Relaxed surfaces of Nb3Te5BiSb (Fmm2)

Miller indices refer to the conventional cell with roughly a = 14.0 Å, b = 14.0 Å, c = 9.9 Å. A slab's termination, or an adsorbate's site, needn't be the most stable one. Unless it was free, the lattice is the bulk crystal's, which may come from another functional.

A (010) slab (4 Bi, 12 Nb, 4 Sb and 20 Te atoms), relaxed in r2SCAN+rVV10 with the first 16 atoms held:
40
Lattice="8.5731 0 0 -2.8485 8.0861 0 0 0 28.8022" pbc="T T F"
Nb 0.92 1.299 12.652
Te 3.775 1.512 12.652
Te 0.172 4.063 12.652
Bi 5.781 4.061 12.652
Bi 1.91 6.802 12.652
Nb 4.865 6.871 12.652
Te 7.157 1.033 14.401
Te -1.404 7.094 14.401
Te 3.802 5.37 14.92
Sb 1.908 2.695 15.019
Nb 4.814 2.66 15.084
Nb 0.909 5.424 15.084
Te 4.289 0.003 16.157
Te -1.422 4.046 16.157
Nb 6.62 1.381 17.231
Nb -0.897 6.703 17.231
Te 1.094 5.323 7.282
Te 0.907 1.347 7.72
Sb 4.796 6.855 7.862
Nb -0.964 6.762 8.254
Nb 6.728 1.293 8.41
Te 4.273 0.201 9.015
Te 6.961 4.004 9.014
Sb 1.872 2.732 10.152
Te 3.755 5.395 10.219
Nb 0.821 5.483 10.178
Nb 4.806 2.681 10.279
Te 7.15 1.04 11.032
Te -1.421 7.103 10.958
Sb 4.792 6.768 17.237
Te 0.92 1.3 17.375
Te 4.349 3.009 17.902
Te 1.391 5.102 17.901
Nb 3.748 5.294 19.439
Nb 2.057 2.906 19.491
Bi 2.829 0.076 19.775
Bi -0.869 2.696 19.773
Te 6.563 5.548 19.758
Te 3.047 8.033 19.755
Te 2.917 4.129 21.732

A (110) slab (6 Bi, 18 Nb, 6 Sb and 30 Te atoms), relaxed in r2SCAN+rVV10:
60
Lattice="9.9053 0 0 0 9.9074 0 0 0 29.638" pbc="T T F"
Te 5.05 0.067 7.488
Sb 8.395 1.389 7.97
Bi 1.944 8.061 8.099
Te 1.552 1.5 8.188
Te 8.478 8.375 8.19
Te 8.002 4.864 8.875
Nb 5.223 4.935 8.97
Te 5.028 2.388 9.713
Te 2.445 4.926 9.662
Te 5.009 7.488 9.819
Nb 3.436 0.004 9.936
Nb 0.146 3.297 9.89
Nb 0.128 6.5 9.884
Nb 6.568 9.879 9.899
Te 8.375 1.572 11.409
Nb 4.795 5.018 11.438
Bi 8.268 8.166 11.524
Te 1.629 8.325 11.499
Sb 1.719 1.633 11.566
Te 0.025 4.932 12.287
Te 4.992 9.898 12.351
Bi 6.638 3.289 13.078
Te 3.321 3.319 13.249
Te 6.53 6.491 13.228
Sb 3.231 6.664 13.184
Nb 0.026 0.013 13.289
Nb 4.963 1.515 14.819
Te 0.01 2.492 14.819
Nb 1.535 4.963 14.808
Nb 8.39 4.963 14.83
Te 0.01 7.429 14.819
Nb 4.963 8.332 14.819
Te 2.488 9.902 14.835
Te 7.437 9.902 14.803
Nb 9.9 0.013 16.349
Te 6.604 3.319 16.389
Te 3.395 6.491 16.41
Sb 6.694 6.664 16.454
Bi 3.287 3.289 16.56
Te 4.933 9.898 17.287
Te 9.9 4.932 17.351
Sb 8.206 1.633 18.072
Bi 1.657 8.166 18.114
Te 8.296 8.325 18.139
Te 1.55 1.572 18.229
Nb 5.13 5.018 18.2
Nb 6.489 0.004 19.702
Nb 9.779 3.297 19.748
Nb 3.357 9.879 19.739
Nb 9.797 6.5 19.754
Te 4.916 7.488 19.819
Te 4.897 2.388 19.925
Te 7.48 4.926 19.976
Nb 4.702 4.935 20.668
Te 1.923 4.864 20.763
Te 8.373 1.5 21.45
Te 1.447 8.375 21.448
Bi 7.981 8.061 21.539
Sb 1.53 1.389 21.668
Te 4.875 0.067 22.15

A (010) slab (4 Bi, 12 Nb, 4 Sb and 20 Te atoms), relaxed in r2SCAN+rVV10 with the first 16 atoms held:
40
Lattice="8.5731 0 0 -2.8485 8.0861 0 0 0 28.2831" pbc="T T F"
Nb 0.92 1.299 12.133
Te 3.775 1.512 12.133
Te 0.172 4.063 12.133
Bi 5.781 4.061 12.133
Bi 1.91 6.802 12.133
Nb 4.865 6.871 12.133
Te 7.157 1.033 13.882
Te -1.404 7.094 13.882
Te 3.802 5.37 14.401
Sb 1.908 2.695 14.5
Nb 4.814 2.66 14.565
Nb 0.909 5.424 14.565
Te 4.289 0.003 15.638
Te -1.422 4.046 15.638
Nb 6.62 1.381 16.711
Nb -0.897 6.703 16.711
Te 0.922 1.303 7.23
Sb 4.853 6.855 7.385
Nb 6.714 1.292 7.876
Nb -1.012 6.762 7.876
Te 7.128 4.043 8.37
Te 1.445 8.066 8.37
Sb 1.923 2.716 9.607
Nb 4.889 2.617 9.721
Te 3.778 5.336 9.681
Nb 0.844 5.481 9.721
Te 7.165 1.025 10.493
Te -1.414 7.099 10.493
Sb 4.787 6.762 16.736
Te 0.927 1.31 16.874
Te 4.314 3.017 17.36
Te 1.412 5.071 17.36
Nb 2.014 2.845 19.021
Nb 3.767 5.32 18.956
Te 6.578 5.575 19.207
Te 3.073 8.056 19.207
Bi 2.84 0.01 19.303
Bi -0.934 2.682 19.303
Te 4.055 3.308 20.95
Te 1.773 4.924 20.95

A (111) slab (4 Bi, 12 Nb, 4 Sb and 20 Te atoms), relaxed in r2SCAN+rVV10 with the first 15 atoms held:
40
Lattice="8.5731 0 0 -2.8623 8.0933 0 0 0 28.8043" pbc="T T F"
Nb 0.909 1.257 12.622
Te 3.802 1.426 12.657
Te 0.172 4.044 12.658
Bi 5.781 4.045 12.657
Sb 1.908 6.778 12.655
Nb 4.814 6.852 12.657
Te 7.17 1.015 14.409
Te -1.422 7.089 14.395
Te 3.802 5.356 14.923
Bi 1.91 2.676 15.03
Nb 4.865 2.641 15.091
Nb 0.909 5.471 15.052
Te 4.308 0.003 16.164
Te -1.404 4.045 16.157
Nb -0.897 6.692 17.232
Te 4.636 2.827 7.299
Bi 4.841 6.716 7.711
Te 0.957 1.256 7.753
Nb 6.683 1.364 8.255
Nb -0.974 6.765 8.425
Te -1.192 4.095 9.019
Te 1.474 7.905 9.038
Nb 4.901 2.581 10.194
Sb 1.965 2.669 10.175
Te 3.846 5.318 10.243
Nb 0.959 5.433 10.326
Te 7.169 0.995 10.95
Te -1.414 7.065 11.036
Nb 6.653 1.372 17.289
Sb 4.791 6.756 17.251
Te 0.92 1.246 17.435
Te 4.355 2.992 17.915
Te 1.412 5.113 17.878
Nb 3.751 5.28 19.445
Nb 2.016 2.916 19.493
Sb -0.814 2.727 19.683
Bi 2.851 0.063 19.778
Te 6.596 5.472 19.751
Te 3.054 8.021 19.791
Te 2.875 4.147 21.733

A (100) slab (4 Bi, 12 Nb, 4 Sb and 20 Te atoms), relaxed in r2SCAN+rVV10 with the first 14 atoms held:
40
Lattice="8.5846 0 0 -2.8676 8.0915 0 0 0 28.7742" pbc="T T F"
Nb 1.94 2.745 12.634
Sb 7.604 2.715 12.634
Nb 3.717 5.261 12.634
Te 6.631 5.455 12.634
Sb 0.019 8.074 12.634
Te 2.926 8.073 12.634
Te 4.273 3.016 14.387
Te 1.416 5.035 14.387
Te 0.888 1.257 14.842
Nb 6.599 1.405 15.027
Nb -0.88 6.689 15.027
Bi 4.735 6.702 15.006
Te 7.148 4.042 16.133
Te 1.422 8.088 16.133
Te 6.845 1.261 7.309
Te 3.705 5.303 7.599
Bi 1.844 2.723 7.702
Nb 4.766 2.69 8.245
Nb 0.989 5.35 8.408
Te -1.459 4.255 9.007
Te 1.24 8.046 9.012
Bi 4.706 6.748 10.127
Te 0.865 1.312 10.233
Nb 6.519 1.475 10.212
Nb -0.88 6.719 10.313
Te 4.241 3.024 10.938
Te 1.401 5.03 11.023
Bi 1.891 2.676 17.239
Nb 4.839 2.647 17.257
Nb 0.879 5.446 17.26
Te 3.729 5.278 17.4
Te 7.108 1.024 17.876
Te -1.411 7.042 17.878
Nb 0.83 1.176 19.487
Nb 4.855 6.872 19.475
Sb 5.699 4.141 19.654
Sb 1.999 6.759 19.655
Te 3.693 1.406 19.764
Te 0.093 3.951 19.766
Te 5.714 8.083 21.743

A (011) slab (6 Bi, 18 Nb, 6 Sb and 30 Te atoms), relaxed in r2SCAN+rVV10 with the first 24 atoms held:
60
Lattice="8.5846 0 0 0 13.9942 0 0 0 26.9327" pbc="T T F"
Te 1.431 3.499 11.436
Sb 0.028 6.997 11.449
Te 1.431 10.496 11.436
Te 2.935 6.997 11.451
Te 7.14 1.753 12.462
Te 7.14 12.241 12.462
Nb 4.807 0 12.733
Sb 1.887 0 12.763
Bi 4.744 4.626 12.822
Nb 7.713 4.605 12.835
Bi 4.744 9.368 12.822
Nb 7.713 9.39 12.835
Nb 0.882 2.392 14.073
Te 6.64 6.997 14.069
Nb 0.882 11.602 14.073
Te 3.755 2.208 14.221
Te 3.755 11.787 14.221
Nb 3.726 6.997 14.262
Te 1.425 5.244 14.489
Te 1.425 8.75 14.489
Te 0.077 0 15.497
Sb 5.754 0 15.495
Te 7.157 3.499 15.481
Te 7.157 10.496 15.481
Sb 2.007 0 7.325
Te 4.137 3.381 7.473
Te 4.137 10.613 7.473
Bi 7.483 2.082 8.436
Te 1.364 5.161 8.408
Te 1.364 8.833 8.408
Bi 7.483 11.912 8.436
Sb 4.95 6.997 8.753
Nb 7.837 6.997 8.821
Nb 1.922 2.343 8.864
Nb 1.922 11.651 8.864
Nb 3.725 4.58 10.013
Te 6.656 4.652 10.033
Te 6.656 9.342 10.033
Nb 3.725 9.414 10.013
Te 0.869 0 10.108
Nb 6.602 0 10.253
Te 4.29 1.719 10.435
Te 4.29 12.276 10.435
Te 4.287 5.222 16.613
Te 4.287 8.772 16.613
Nb 1.928 6.997 16.711
Sb 7.683 6.997 16.698
Nb 4.872 2.414 16.872
Nb 4.872 11.58 16.872
Bi 1.849 2.479 17.055
Bi 1.849 11.515 17.055
Nb 6.69 4.721 17.996
Nb 6.69 9.273 17.996
Nb 0.647 0 18.147
Te 3.573 0 18.112
Te 0.911 4.959 18.404
Te 0.911 9.035 18.404
Te 7.014 1.972 18.664
Te 7.014 12.022 18.664
Te 6.186 6.997 19.608

A (131) slab (6 Bi, 18 Nb, 6 Sb and 30 Te atoms), relaxed in r2SCAN+rVV10 with the first 20 atoms held:
60
Lattice="8.5731 0 0 -0.0138 14.0097 0 0 0 25.9188" pbc="T T F"
Te 7.157 1.739 11.449
Te 7.137 12.261 11.437
Sb 1.894 14 11.746
Nb 4.8 13.998 11.672
Bi 4.759 4.621 11.804
Nb 7.713 4.56 11.839
Sb 4.757 9.361 11.798
Nb 7.663 9.424 11.837
Nb 0.92 2.384 13.097
Te 6.65 6.995 13.051
Nb 0.895 11.605 13.055
Te 3.775 2.2 13.203
Nb 3.757 7.03 13.221
Te 3.788 11.734 13.17
Te 1.445 5.243 13.464
Te 1.427 8.76 13.46
Te 7.157 3.49 14.478
Te 7.156 10.502 14.482
Te 0.158 14.001 14.48
Bi 5.767 14.002 14.479
Te 1.53 5.136 7.331
Te 1.553 8.846 7.346
Bi 7.68 11.868 7.546
Sb 7.723 2.147 7.695
Sb 4.977 7.002 7.709
Nb 7.871 6.991 7.746
Nb 1.862 2.52 8.076
Nb 1.9 11.455 8.086
Te 6.687 4.624 8.927
Te 6.688 9.358 8.938
Nb 3.767 4.604 9.047
Te 0.981 13.985 8.997
Nb 3.788 9.383 9.103
Nb 6.668 0.019 9.242
Te 4.318 1.789 9.188
Te 4.321 12.21 9.217
Te 3.022 6.993 10.428
Te 1.454 3.542 10.532
Bi 0.043 6.998 10.455
Te 1.43 10.438 10.528
Te 4.313 5.269 15.411
Te 4.306 8.729 15.498
Nb 1.996 6.965 15.781
Sb 7.682 6.999 15.76
Sb 1.881 2.445 15.936
Nb 4.812 2.487 15.887
Nb 4.892 11.546 15.893
Bi 1.881 11.513 16.009
Nb 6.647 4.641 17
Nb 6.702 9.368 17.015
Te 3.593 0 17.072
Nb 0.767 0.052 17.146
Te 0.861 4.769 17.341
Te 7.141 1.845 17.529
Te 0.936 9.071 17.494
Te 7.224 12.196 17.482
Te 4.463 3.726 18.547
Te 4.606 10.417 18.496
Bi 3.208 6.527 18.594
Te 6.174 7.003 18.591

A (101) slab (6 Bi, 18 Nb, 6 Sb and 30 Te atoms), relaxed in r2SCAN+rVV10 with the first 20 atoms held:
60
Lattice="8.5731 0 0 0 14.0222 0 0 0 25.9131" pbc="T T F"
Bi 0.07 0 11.448
Te 3.034 0 11.449
Te 1.44 3.506 11.433
Te 1.44 10.517 11.433
Te 4.308 5.262 12.463
Te 4.308 8.76 12.463
Nb 6.645 7.011 12.729
Te 6.664 2.268 12.757
Nb 3.771 2.432 12.811
Nb 3.771 11.59 12.811
Te 6.664 11.754 12.757
Te 0.926 7.011 12.941
Nb 1.966 4.579 14.089
Sb 7.633 4.644 14.125
Nb 1.966 9.444 14.089
Sb 7.633 9.378 14.125
Bi 4.772 0 14.188
Nb 7.727 0 14.258
Te 1.459 1.749 14.48
Te 1.459 12.273 14.48
Te 0.635 7.011 7.306
Te 7.369 3.766 7.386
Bi 6.263 7.011 7.412
Te 7.369 10.256 7.386
Te 1.465 1.811 8.413
Te 1.465 12.212 8.413
Te 3.799 4.819 8.535
Te 3.799 9.203 8.535
Nb 3.655 0 8.801
Te 6.461 0 8.876
Nb 0.973 4.598 8.891
Nb 0.973 9.425 8.891
Sb 4.752 2.463 9.959
Nb 7.69 2.477 10.022
Nb 7.69 11.545 10.022
Sb 4.752 11.56 9.959
Bi 1.982 7.011 10.191
Nb 4.924 7.011 10.154
Te 7.196 5.269 10.49
Te 7.196 8.753 10.49
Te 4.312 3.568 15.375
Te 4.312 10.454 15.375
Bi 2.945 7.011 15.473
Te 5.917 7.011 15.502
Nb 0.983 0 16.7
Te 7.202 1.786 16.713
Te 7.202 12.236 16.713
Nb 6.648 4.596 16.806
Nb 6.648 9.427 16.806
Te 3.863 0 17.013
Te 0.982 4.665 16.998
Te 0.982 9.357 16.998
Nb 4.75 2.553 17.828
Nb 4.75 11.469 17.828
Sb 2.026 2.181 18.213
Nb 2.244 7.011 18.183
Sb 2.026 11.841 18.213
Bi 7.796 7.011 18.378
Te 4.433 5.156 18.577
Te 4.433 8.866 18.577

A (311) slab (6 Bi, 18 Nb, 6 Sb and 30 Te atoms), relaxed in r2SCAN+rVV10 with the first 20 atoms held:
60
Lattice="8.5846 0 0 -0.0091 14.0097 0 0 0 25.8995" pbc="T T F"
Te 7.142 3.476 11.431
Te 0.068 6.983 11.433
Sb 5.745 6.985 11.432
Te 7.131 10.488 11.435
Te 1.414 1.727 12.44
Te 1.422 12.249 12.435
Nb 3.74 0.012 12.69
Te 3.773 4.715 12.74
Te 3.746 9.191 12.708
Nb 0.859 4.548 12.837
Nb 0.873 9.411 12.794
Te 6.605 13.985 12.924
Sb 4.746 2.342 14.109
Nb 7.666 2.368 14.093
Bi 4.735 11.611 14.104
Nb 7.704 11.589 14.092
Bi 1.877 6.98 14.171
Nb 4.846 6.979 14.196
Te 7.142 5.227 14.468
Te 7.148 8.744 14.456
Te 6.119 13.992 7.338
Te 4.585 3.464 7.424
Te 4.414 10.706 7.377
Sb 3.251 13.418 7.403
Te 0.913 2.062 8.4
Te 7.214 5.206 8.439
Te 7.114 8.817 8.378
Te 0.833 11.745 8.542
Nb 0.737 7.044 8.774
Nb 6.672 2.401 8.875
Te 3.561 6.993 8.865
Nb 6.617 11.583 8.893
Bi 1.861 4.497 9.9
Nb 4.886 4.58 10.04
Sb 1.852 9.431 9.978
Nb 4.797 9.432 10.047
Nb 2.039 13.943 10.091
Bi 7.67 13.993 10.164
Te 4.3 1.73 10.411
Te 4.31 12.236 10.52
Te 1.413 3.409 15.373
Te 1.426 10.542 15.37
Sb 0.036 13.989 15.435
Te 2.951 13.983 15.475
Te 4.312 5.195 16.689
Nb 6.644 7.011 16.657
Te 4.295 8.776 16.717
Nb 3.752 2.379 16.78
Nb 3.722 11.579 16.839
Te 6.658 2.303 16.951
Te 0.947 6.965 16.998
Te 6.647 11.646 16.964
Nb 1.885 4.43 17.816
Nb 1.834 9.515 17.828
Nb 7.928 13.981 18.076
Sb 7.694 9.166 18.193
Bi 7.661 4.816 18.339
Bi 4.888 13.994 18.356
Te 1.533 1.827 18.545
Te 1.502 12.125 18.561
